Relaxed point defects in SbAsS3 (Pnma)

Each is one defect in a periodic cell, named by the atoms that it adds and removes. Nearby atoms may have rearranged, and its site needn't be the most stable one. Unless it was free, the lattice is the bulk crystal's, which may come from another functional.

One S vacancy (As12S35Sb12), relaxed in r2SCAN+rVV10:
59
Lattice="0 -11.1291 0 -11.2892 0 0 -11.2892 -11.1291 -11.3009" pbc="T T T"
Sb -20.402 -20.493 -11.079
Sb -20.518 -13.098 -11.123
Sb -20.593 -16.763 -10.98
S -15.299 -16.85 -10.79
S -15.528 -20.582 -10.731
S -15.543 -13.048 -10.733
As -17.268 -11.492 -9.977
As -17.193 -18.925 -9.905
S -10.49 -18.638 -9.898
S -10.529 -14.915 -9.867
S -10.319 -11.211 -9.888
As -17.452 -15.068 -9.789
S -18.901 -16.737 -9.105
S -18.857 -13.233 -9.148
S -18.838 -9.236 -9.13
S -13.296 -18.591 -8.057
S -13.16 -14.706 -7.99
S -13.242 -10.973 -7.848
As -11.923 -9.092 -7.337
S -16.033 -16.616 -7.213
S -16.086 -12.887 -7.213
S -16.2 -9.223 -7.215
As -11.643 -16.233 -7.137
As -11.591 -12.341 -6.88
S -9.859 -14.738 -6.251
S -9.545 -7.316 -6.222
Sb -14.878 -7.357 -6.074
Sb -14.726 -14.803 -6.05
Sb -15.164 -11.037 -5.891
Sb -7.393 -5.475 -5.547
Sb -7.532 -9.172 -5.416
Sb -7.34 -12.941 -5.332
S -12.634 -5.451 -5.177
S -12.453 -9.175 -5.103
S -12.598 -12.775 -4.923
As -11.138 -11.022 -4.66
S -6.162 -7.35 -4.41
S -6.08 -14.763 -4.286
S -6.168 -11.074 -4.178
As -10.286 -7.347 -4.115
As -10.351 -14.772 -4.045
S -9.011 -13.03 -3.444
S -8.966 -9.089 -3.387
S -8.86 -5.451 -3.427
S -3.347 -11.173 -2.29
S -3.409 -7.662 -2.295
S -3.42 -3.673 -2.298
As -4.799 -9.494 -1.64
S -11.726 -9.356 -1.558
S -11.929 -5.64 -1.523
As -5.053 -2.222 -1.53
S -11.779 -1.94 -1.496
As -5.016 -5.914 -1.449
S -6.724 -7.488 -0.687
S -6.742 -3.888 -0.693
S -6.999 -11.292 -0.645
Sb -1.663 -11.194 -0.407
Sb -1.718 -7.543 -0.322
Sb -1.858 -3.805 -0.329
